Relaxed structures: Pd(001) on SrHfO3(001) (orthorhombic perovskite structure)

The metal film is strained to fit the substrate, and the learned potential PET-MAD placed it. DFT then relaxed the substrate's upper half and the film's two nearest planes, with the rest of the film rigid.

The substrate's slab alone (8 Hf, 24 O and 8 Sr atoms), relaxed in r2SCAN+rVV10:
40
Lattice="5.781 0 0 0 8.1393 0 0 0 29.1291" pbc="T T F"
O 3.882 4.115 5.5
O 3.882 8.093 5.5
O 0.201 2.034 6.038
Sr 2.749 2.035 6.189
Sr 2.731 6.104 6.349
Hf 5.54 0.048 6.476
Hf 5.539 4.021 6.476
O 0.145 6.104 6.472
O 1.655 0.17 7.608
O 1.655 3.899 7.608
O 4.643 0.25 8.194
O 4.643 3.819 8.194
O 3.046 6.104 8.876
Sr 0.161 2.034 9.342
Hf 2.835 4.086 9.261
Sr 5.63 6.104 9.323
Hf 2.835 8.123 9.261
O 2.79 2.035 9.633
O 1.257 4.371 10.545
O 1.257 7.838 10.545
O 4.138 4.354 10.942
O 4.138 7.855 10.942
O 5.692 2.035 11.835
Sr 3.054 2.035 12.122
Sr 2.739 6.104 12.148
Hf 5.729 4.083 12.213
Hf 5.729 8.126 12.213
O 0.154 6.104 12.589
O 1.761 0.246 13.274
O 1.761 3.824 13.274
O 4.559 0.173 13.871
O 4.559 3.896 13.871
Hf 2.656 0.048 14.992
Hf 2.656 4.021 14.992
O 3.042 6.104 14.992
Sr 5.629 6.104 15.121
Sr 5.644 2.035 15.298
O 3.095 2.035 15.433
O 1.001 4.117 15.972
O 1.001 8.092 15.972

The strained film alone (24 Pd atoms), relaxed in r2SCAN+rVV10:
24
Lattice="5.781 0 0 0 8.1393 0 0 0 29.1291" pbc="T T F"
Pd 2.776 0.075 18.098
Pd 5.666 0.075 18.098
Pd 2.776 2.788 18.098
Pd 5.666 2.788 18.098
Pd 2.776 5.501 18.098
Pd 5.666 5.501 18.098
Pd 1.328 1.43 19.975
Pd 4.219 1.43 19.975
Pd 1.328 4.143 19.975
Pd 4.219 4.143 19.975
Pd 1.328 6.856 19.975
Pd 4.219 6.856 19.975
Pd 2.773 0.073 21.867
Pd 5.663 0.073 21.867
Pd 2.773 2.786 21.867
Pd 5.663 2.786 21.867
Pd 2.773 5.499 21.867
Pd 5.663 5.499 21.867
Pd 1.328 1.43 23.813
Pd 4.218 1.43 23.813
Pd 1.328 4.143 23.813
Pd 4.218 4.143 23.813
Pd 1.328 6.856 23.813
Pd 4.218 6.856 23.813
